Relaxed point defects in GaScO3 (C2/m)

Each is one defect in a periodic cell, named by the atoms that it adds and removes. Nearby atoms may have rearranged, and its site needn't be the most stable one. Unless it was free, the lattice is the bulk crystal's, which may come from another functional.

Ga in place of one O atom (Ga19O53Sc18, charge -1), loosely relaxed in r2SCAN:
90
Lattice="0 9.5 0 7.6822 4.75 -5.7966 -11.5198 0 -5.8343" pbc="T T T"
O -3.952 6.346 -10.172
O -3.99 9.498 -10.217
O -3.952 12.649 -10.172
Ga -3.039 4.747 -9.928
Ga -3.022 7.931 -9.946
Ga -3.021 11.065 -9.946
O -6.36 4.747 -9.255
O -0.176 6.399 -9.31
O -0.155 9.5 -9.308
O -0.182 12.599 -9.314
O -6.342 7.951 -9.245
O -6.343 11.043 -9.245
O -2.615 7.932 -8.161
O -2.616 11.063 -8.161
O -2.619 4.748 -8.143
Ga -5.918 4.748 -7.491
Ga 0.391 6.437 -7.511
Ga -5.904 7.933 -7.478
Ga 0.371 9.506 -7.54
Ga -5.903 11.064 -7.478
Ga 0.39 12.573 -7.516
O 1.411 8.04 -7.329
O 1.413 10.97 -7.329
O -4.999 3.16 -7.208
O -5 6.336 -7.208
Sc 4.137 4.748 -7.147
O -4.972 9.498 -7.141
Sc -9.248 1.598 -6.967
Sc -9.295 4.748 -6.977
Sc -9.248 7.898 -6.966
Sc -2.942 3.147 -6.907
Sc -2.944 6.348 -6.906
Sc 3.44 7.887 -6.907
Sc -2.91 9.498 -6.89
Sc 3.443 11.105 -6.908
Ga 1.682 4.755 -6.771
O -7.251 1.563 -6.202
O -1.008 3.034 -6.17
O -7.269 4.748 -6.233
O -1.01 6.457 -6.167
O -7.251 7.935 -6.203
O 5.597 7.919 -6.185
O -0.896 9.498 -6.167
O 5.598 11.077 -6.186
O 5.87 4.747 -6.061
O -9.421 3.177 -5.498
O -9.421 6.319 -5.499
O -9.437 9.499 -5.483
O -3.056 4.748 -5.409
O 3.561 6.408 -5.358
O -3.088 7.95 -5.404
O 3.403 9.498 -5.426
O -3.088 11.048 -5.405
O 3.561 12.586 -5.361
Sc -0.999 4.747 -4.81
Sc -7.398 3.178 -4.739
Sc -7.397 6.321 -4.741
Sc -1.013 7.911 -4.679
Sc -7.452 9.5 -4.652
Sc 5.453 9.498 -4.73
Sc -1.014 11.084 -4.676
O 1.19 4.744 -4.647
Sc 5.506 6.354 -4.645
Sc 5.506 12.641 -4.645
O -5.342 3.176 -4.363
O -5.341 6.319 -4.363
O 1.101 7.904 -4.44
O 1.1 11.087 -4.441
Ga 2.123 3.133 -4.204
Ga 2.122 6.356 -4.202
O -5.385 9.498 -4.199
Ga 2.037 9.495 -4.177
Ga -4.401 1.593 -4.112
Ga -4.36 4.747 -4.079
Ga -4.401 7.903 -4.111
O -1.2 3.214 -3.477
O -1.201 6.28 -3.477
O -1.261 9.494 -3.362
O -3.636 1.687 -2.449
O 2.545 3.179 -2.421
O 2.545 6.317 -2.42
O -3.636 7.809 -2.448
O 2.5 9.498 -2.396
O -3.814 4.747 -2.339
Ga -0.79 3.183 -1.698
Ga -0.789 6.313 -1.699
Ga -0.566 9.497 -1.66
O 0.233 1.638 -1.452
O 0.189 4.748 -1.465
O 0.234 7.857 -1.451

Ga in place of one O atom (Ga19O53Sc18, charge -3), loosely relaxed in r2SCAN:
90
Lattice="0 9.5 0 7.6822 4.75 -5.7966 -11.5198 0 -5.8343" pbc="T T T"
O -4.051 6.362 -10.284
O -4.051 12.635 -10.283
O -4.016 9.498 -10.226
Ga -3.017 4.749 -10.015
Ga -3.057 7.906 -9.869
Ga -3.057 11.09 -9.869
O -6.413 4.747 -9.285
O -6.467 7.898 -9.315
O 0.017 9.496 -9.269
O -6.467 11.097 -9.316
Ga -1.491 4.744 -8.355
O -2.644 8 -8.085
O -2.646 10.998 -8.084
Ga 0.291 6.238 -7.593
Ga -5.902 7.892 -7.569
Ga -5.903 11.105 -7.571
Ga 0.291 12.755 -7.588
Ga -5.842 4.75 -7.537
O -4.999 9.499 -7.481
O -4.893 3.164 -7.368
O -4.891 6.334 -7.367
Ga 0.369 9.496 -7.44
O 1.31 7.897 -7.211
O 1.31 11.096 -7.209
O 1.416 4.747 -7.08
Sc -9.268 1.577 -6.977
Sc -9.268 7.919 -6.976
Sc -9.288 4.748 -6.889
Sc 3.409 4.747 -6.918
Sc 3.36 7.899 -6.901
Sc 3.36 11.094 -6.902
Sc -2.832 3.1 -6.779
Sc -2.825 6.395 -6.78
Sc -3.059 9.497 -6.693
O -7.241 1.625 -6.294
O -7.208 4.748 -6.265
O -7.24 7.872 -6.293
O 5.522 4.747 -6.182
O 5.491 7.919 -6.185
O 5.492 11.075 -6.185
O -0.934 9.497 -6.106
O -0.768 3.071 -5.928
O -0.77 6.422 -5.929
O -9.42 9.5 -5.682
O -9.367 3.141 -5.373
O -2.906 4.749 -5.403
O 3.353 6.335 -5.403
O -9.368 6.355 -5.373
O 3.337 9.497 -5.426
O 3.353 12.658 -5.404
O -3.05 7.882 -5.289
O -3.049 11.115 -5.286
O -5.146 9.496 -4.874
Sc -7.264 3.196 -4.766
Sc -7.266 6.3 -4.763
Sc -7.349 9.498 -4.772
Sc -0.921 4.747 -4.665
Sc 5.413 6.328 -4.716
Sc 5.418 9.498 -4.707
Sc 5.413 12.668 -4.717
O -5.196 3.311 -4.643
O -5.198 6.185 -4.639
Sc -1.049 7.907 -4.586
Sc -1.049 11.087 -4.585
O 1.105 4.746 -4.273
O 1.074 7.919 -4.301
O 1.075 11.074 -4.298
Ga -4.646 1.607 -4.112
Ga 2.022 3.156 -4.114
Ga -4.219 4.748 -4.126
Ga 2.021 6.337 -4.113
Ga -4.644 7.887 -4.112
Ga 2.018 9.496 -4.129
O -6.716 1.611 -3.648
O -6.721 7.883 -3.644
O -1.335 3.199 -3.339
O -1.335 6.296 -3.339
O -1.311 9.496 -3.322
O -4.006 1.588 -2.377
O -4.005 7.906 -2.377
O 2.599 9.497 -2.406
O 2.539 3.205 -2.348
O -3.958 4.747 -2.329
O 2.537 6.291 -2.347
Ga -0.804 3.173 -1.613
Ga -0.804 6.321 -1.613
Ga -0.765 9.497 -1.602
O 0.171 1.597 -1.404
O 0.171 7.897 -1.403
O 0.168 4.747 -1.344

Ga in place of one O atom (Ga19O53Sc18, charge +2, atomic moments summing to 0.7 μB), loosely relaxed in r2SCAN:
90
Lattice="0 9.5 0 7.6822 4.75 -5.7966 -11.5198 0 -5.8343" pbc="T T T"
O -4.077 6.361 -10.286
O -4.078 12.631 -10.288
Ga -3.195 4.746 -10.218
O -4.006 9.497 -10.149
Ga -3.084 7.898 -9.944
Ga -3.084 11.096 -9.943
O -6.418 4.747 -9.253
O -6.396 7.922 -9.265
O -6.396 11.071 -9.265
O -0.127 6.162 -9.191
O -0.04 9.497 -9.239
O -0.128 12.833 -9.191
Ga -1.431 4.748 -8.601
O -2.599 7.845 -8.158
O -2.6 11.15 -8.157
Ga -5.949 4.748 -7.488
Ga -5.861 7.897 -7.53
Ga 0.488 9.498 -7.473
Ga -5.86 11.1 -7.53
Ga 0.544 6.338 -7.402
Ga 0.544 12.658 -7.402
O -4.92 3.202 -7.269
O -4.921 6.295 -7.267
O 1.453 7.92 -7.283
O 1.453 11.076 -7.284
O 1.471 4.748 -7.197
O -4.95 9.498 -7.195
Sc -9.28 1.59 -7.002
Sc -9.28 7.906 -7.001
Sc -2.854 9.497 -6.956
Sc -9.311 4.748 -6.919
Sc 3.542 4.747 -6.896
Sc 3.534 7.922 -6.905
Sc 3.534 11.073 -6.906
Sc -2.937 3.079 -6.732
Sc -2.937 6.416 -6.734
O -7.202 1.628 -6.222
O -0.839 3.137 -6.15
O 5.563 4.747 -6.167
O -7.202 7.867 -6.221
O 5.55 7.913 -6.18
O -0.848 9.497 -6.19
O 5.55 11.081 -6.18
O -7.245 4.748 -6.146
O -0.838 6.356 -6.15
O -9.351 9.499 -5.566
O -9.408 3.137 -5.423
O -3.053 4.747 -5.424
O 3.372 6.332 -5.423
O -9.409 6.358 -5.423
O -3.02 7.939 -5.402
O 3.405 9.498 -5.435
O -3.02 11.055 -5.401
O 3.371 12.662 -5.424
Sc -7.22 9.498 -4.952
Sc -7.416 3.165 -4.69
Sc -0.962 4.747 -4.651
Sc -7.415 6.331 -4.689
Sc 5.375 6.335 -4.682
Sc -0.931 7.924 -4.654
Sc 5.449 9.497 -4.701
Sc -0.931 11.07 -4.654
Sc 5.374 12.659 -4.682
O -5.334 3.137 -4.397
O 1.086 4.747 -4.376
O -5.334 6.356 -4.397
O 1.118 7.916 -4.392
O -5.288 9.497 -4.357
O 1.119 11.078 -4.392
Ga -4.347 1.581 -4.089
Ga 2.049 3.174 -4.121
Ga -4.415 4.747 -4.117
Ga 2.05 6.321 -4.12
Ga -4.347 7.913 -4.089
Ga 2.081 9.496 -4.145
O -1.283 3.159 -3.427
O -1.284 6.335 -3.427
O -1.301 9.497 -3.434
O 2.557 3.197 -2.361
O -3.872 4.747 -2.381
O 2.556 6.299 -2.361
O -3.84 7.913 -2.35
O 2.589 9.498 -2.39
O -3.84 1.583 -2.35
Ga -0.786 3.157 -1.658
Ga -0.785 6.339 -1.658
Ga -0.799 9.498 -1.676
O 0.179 1.572 -1.447
O 0.157 4.748 -1.392
O 0.18 7.925 -1.447

Ga in place of one O atom (Ga19O53Sc18, charge +4, atomic moments summing to 0.6 μB), loosely relaxed in r2SCAN:
90
Lattice="0 9.5 0 7.6822 4.75 -5.7966 -11.5198 0 -5.8343" pbc="T T T"
Ga -3.743 4.743 -11.158
O -4.059 6.269 -10.135
O -3.994 9.496 -10.122
O -4.06 12.72 -10.132
Ga -3.102 7.865 -9.936
Ga -3.1 11.126 -9.935
Ga -1.546 4.748 -9.274
O -0.162 6.115 -9.26
O -0.162 12.88 -9.26
O -6.523 4.748 -9.212
O -6.409 7.956 -9.225
O -0.012 9.497 -9.247
O -6.41 11.038 -9.224
O -2.612 7.845 -8.154
O -2.612 11.149 -8.153
Ga -5.961 4.747 -7.479
Ga 0.503 6.31 -7.466
Ga -5.845 7.899 -7.508
Ga 0.537 9.498 -7.495
Ga -5.845 11.095 -7.507
Ga 0.503 12.687 -7.467
O 1.481 4.749 -7.262
O 1.445 7.879 -7.284
O 1.445 11.118 -7.286
O -4.95 3.202 -7.231
O -4.95 6.293 -7.231
O -4.98 9.497 -7.07
Sc -9.226 1.61 -6.978
Sc -9.225 7.886 -6.978
Sc -2.846 9.497 -6.967
Sc -9.35 4.748 -6.877
Sc 3.542 7.921 -6.875
Sc 3.541 11.073 -6.875
Sc 3.503 4.747 -6.841
Sc -2.967 3.067 -6.743
Sc -2.966 6.427 -6.744
O -7.206 1.61 -6.205
O -0.882 3.214 -6.227
O -0.882 6.28 -6.226
O -7.206 7.884 -6.206
O -0.825 9.497 -6.24
O -7.263 4.747 -6.136
O 5.742 4.748 -6.064
O 5.573 7.888 -6.134
O 5.571 11.109 -6.134
O -9.42 3.117 -5.415
O -3.059 4.747 -5.427
O 3.381 6.323 -5.39
O -9.42 6.378 -5.415
O -2.986 7.919 -5.414
O -9.48 9.497 -5.364
O 3.421 9.497 -5.412
O -2.986 11.074 -5.414
O 3.38 12.672 -5.39
Sc -6.925 9.497 -4.985
Sc -0.874 7.9 -4.768
Sc -0.874 11.096 -4.77
Sc -7.4 3.176 -4.695
Sc -7.4 6.319 -4.694
Sc 5.482 9.498 -4.706
Sc -0.98 4.748 -4.62
Sc 5.344 6.363 -4.578
Sc 5.343 12.631 -4.577
O 1.077 4.747 -4.41
O 1.137 7.933 -4.36
O 1.138 11.061 -4.362
O -5.312 3.104 -4.342
O -5.312 6.387 -4.343
O -5.133 9.495 -4.24
Ga 2.027 3.18 -4.113
Ga -4.418 4.746 -4.106
Ga 2.028 6.314 -4.113
Ga 2.12 9.497 -4.1
Ga -4.218 1.612 -4.021
Ga -4.218 7.878 -4.021
O -1.366 9.499 -3.597
O -1.196 3.107 -3.416
O -1.197 6.388 -3.414
O -3.86 4.747 -2.363
O -3.706 1.566 -2.28
O 2.49 3.186 -2.335
O 2.489 6.311 -2.335
O -3.707 7.928 -2.281
O 2.593 9.498 -2.323
Ga -0.962 9.504 -1.885
Ga -0.777 3.128 -1.625
Ga -0.778 6.373 -1.624
O 0.131 4.751 -1.368
O 0.146 1.441 -1.291
O 0.144 8.064 -1.288

Ga in place of one O atom (Ga19O53Sc18, charge -2, atomic moments summing to 0.7 μB), loosely relaxed in r2SCAN:
90
Lattice="0 9.5 0 7.6822 4.75 -5.7966 -11.5198 0 -5.8343" pbc="T T T"
O -4.063 6.366 -10.276
O -4.063 12.626 -10.277
O -4.024 9.496 -10.229
Ga -3.1 4.746 -9.968
Ga -3.067 7.913 -9.873
Ga -3.067 11.08 -9.874
O -6.416 4.747 -9.285
O -6.482 7.901 -9.328
O 0.016 9.497 -9.27
O -6.482 11.094 -9.327
Ga -1.445 4.749 -8.384
O -2.651 8.003 -8.088
O -2.65 10.993 -8.089
Ga 0.327 6.253 -7.57
Ga -5.901 7.885 -7.596
Ga -5.902 11.115 -7.595
Ga 0.326 12.74 -7.572
Ga -5.852 4.749 -7.535
O -5.008 9.5 -7.481
O -4.884 3.17 -7.369
O -4.886 6.329 -7.369
Ga 0.369 9.496 -7.445
O 1.314 7.9 -7.215
O 1.313 11.094 -7.215
O 1.416 4.746 -7.075
Sc -9.286 1.578 -6.935
Sc -9.295 4.748 -6.884
Sc 3.414 4.747 -6.91
Sc -9.285 7.918 -6.934
Sc 3.37 7.904 -6.903
Sc 3.37 11.09 -6.904
Sc -2.828 3.065 -6.784
Sc -2.83 6.432 -6.782
Sc -3.07 9.498 -6.695
O -7.228 1.626 -6.305
O -7.209 4.747 -6.258
O -7.228 7.869 -6.305
O 5.514 4.747 -6.185
O 5.487 7.917 -6.194
O 5.487 11.078 -6.193
O -0.935 9.498 -6.113
O -0.786 3.088 -5.953
O -0.784 6.407 -5.951
O -9.379 9.499 -5.553
O -2.91 4.747 -5.46
O -9.368 3.138 -5.361
O 3.346 6.336 -5.403
O -9.368 6.356 -5.361
O 3.332 9.498 -5.423
O 3.347 12.657 -5.403
O -3.043 7.867 -5.31
O -3.044 11.132 -5.31
Sc -7.247 9.497 -4.862
O -5.1 9.497 -4.878
Sc -7.268 3.196 -4.761
Sc -7.268 6.298 -4.761
Sc -0.915 4.748 -4.653
Sc 5.396 6.328 -4.724
Sc 5.412 9.498 -4.721
Sc 5.396 12.666 -4.724
O -5.2 3.302 -4.626
O -5.198 6.192 -4.627
Sc -1.023 7.91 -4.595
Sc -1.022 11.085 -4.595
O 1.109 4.747 -4.262
O 1.081 7.92 -4.298
O 1.081 11.075 -4.298
Ga -4.624 1.614 -4.109
Ga 2.032 3.155 -4.095
Ga -4.21 4.747 -4.144
Ga 2.031 6.34 -4.094
Ga -4.625 7.88 -4.109
Ga 2.029 9.498 -4.106
O -6.76 1.583 -3.653
O -6.757 7.909 -3.653
O -1.333 3.192 -3.35
O -1.333 6.302 -3.349
O -1.322 9.498 -3.34
O -4.009 1.586 -2.377
O -4.008 7.909 -2.377
O 2.561 9.498 -2.359
O 2.532 3.19 -2.323
O -3.947 4.747 -2.345
O 2.531 6.307 -2.322
Ga -0.806 3.171 -1.619
Ga -0.806 6.323 -1.618
Ga -0.782 9.497 -1.615
O 0.163 1.59 -1.395
O 0.163 7.905 -1.395
O 0.163 4.747 -1.348
